Relaxed structures from a DFT study of a free-standing (010) film of 4 cation layers cut from monoclinic (P21/c) Hf0.5Zr0.5O2; Hf and Zr in alternate planes, bare

They can include metastable forms, forms that only their symmetry keeps from distorting, and reference structures, such as a clean host or a free molecule. Many lattices were held, and may come from another functional. Learned potentials proposed many of the starting structures, and made any amorphous part.

A film (4 Hf, 16 O and 4 Zr atoms), relaxed in r2SCAN+rVV10:
24
Lattice="5.1073 0 0 0.8419 5.2008 0 0 0 23.7" pbc="T T F"
O 2.731 0.265 7.044
O 0.803 3.334 6.976
Zr 1.652 1.736 7.873
Hf 4.438 4.004 8.116
O 4.976 1.838 8.788
O 2.768 3.023 9.052
O 2.272 0.446 9.572
O 5.497 4.525 9.704
Zr 3.905 1.368 10.415
Hf 2.115 4.333 10.794
O 0.385 0.846 11.588
O 3.521 2.998 11.579
O 2.753 0.277 12.174
O 0.975 3.313 12.318
Zr 1.439 1.49 13.262
Hf 4.441 3.999 13.286
O 5.088 0.198 14.095
O 3.008 2.732 14.107
O 2.542 0.122 14.871
O 5.516 2.765 14.884
Hf 1.899 4.056 15.64
Zr 4.021 1.437 15.705
O 5.114 0.133 16.724
O 2.938 2.759 16.718

A film (4 Hf, 16 O and 4 Zr atoms), relaxed in r2SCAN+rVV10:
24
Lattice="5.1073 0 0 0.8419 5.2008 0 0 0 23.6" pbc="T T F"
O 2.533 0.195 6.988
O 5.468 2.798 6.985
Zr 1.449 1.5 8.003
Hf 4.426 4.101 8.061
O 5.084 0.177 8.807
O 2.926 2.82 8.82
O 2.559 0.202 9.621
O 5.506 2.834 9.609
Zr 3.991 1.502 10.45
Hf 1.853 4.092 10.416
O 0.427 0.582 11.393
O 3.357 3.191 11.428
O 2.981 0.583 12.207
O 0.803 3.191 12.172
Zr 1.438 1.502 13.15
Hf 4.407 4.093 13.184
O 5.112 0.203 13.979
O 2.952 2.835 13.991
O 2.531 0.178 14.794
O 5.48 2.821 14.78
Hf 1.872 4.102 15.539
Zr 4.003 1.501 15.597
O 5.087 0.197 16.613
O 2.915 2.799 16.615
